Trigonal Nb8CuNi3In12 from first principles

This crystal was derived from Nb2CuAl3 (R-3m; itself a constructed crystal) by replacing 75% of the Cu by Ni in an ordered pattern, then replacing Al by In.

Method
VASP relaxed the cell in r2SCAN, with PBE PAW potentials (Ni, Cu, Nb_sv, In_d), a 500 eV cutoff, Gaussian smearing of 0.1 eV. A copy was also relaxed with PBEsol (VASP), the machine-learned potential PET-OMat-S and BEEF-vdW (VASP).

Computing times, on virtual CPUs of a shared Intel Xeon server
Method | k-points | One run
r2SCAN (VASP) | 4×4×4 | 8.3 min on 16 CPUs
PBEsol (VASP) | 4×4×4 | 3 min on 12 CPUs
BEEF-vdW (VASP) | 4×4×4 | 4.1 min on 16 CPUs
PET-OMat-S | n/a | under 1 s on 1 CPU
One run is the wall time to compute the 24-atom cell from scratch, at fixed geometry with those k-points, plus any analysis of its bands, orbitals and charges, which differs between methods.

The properties listed below are for a state with no moment on Ni. BEEF-vdW is a GGA with nonlocal correlation for dispersion forces, fitted with surface chemistry in mind. The density of states is a broadened average over interpolated bands, and can be 20% or more from the value at the Fermi level itself.

Properties
Method | Formation energy (eV/atom) | Volume per atom (Å³) | Bulk modulus (GPa) | Density of states within 0.4 eV of E_F (states/eV per atom)
r2SCAN | 0.049 | 18.29 | n/a | 0.50
PBEsol | 0.087 | 17.89 | n/a | 0.56
PET-OMat-S | 0.139 | 18.73 | 123 | n/a
BEEF-vdW | 0.180 | 18.92 | n/a | 0.58

It has no band gap in r2SCAN, and the states at the Fermi level are mainly Nb d and Ni d.

Stability
At 0 K, PET-OMat-S finds it unstable, with imaginary vibration at the zone centre (down to 52i cm⁻¹). In r2SCAN it is unstable against its elements.

Structure
The crystal is trigonal, R-3m (No. 166, hexagonal axes), with a = 11.172 Å, c = 12.186 Å. Its sites are In 18f (0, 0.2499, 0), 18h (0.1672, 0.0836, 0.3311); Ni 9d (0, 1/2, 1/2); Cu 3b (0, 0, 1/2); Nb 18h (0.5004, 0.0009, 0.1165), 6c (0, 0, 0.1164).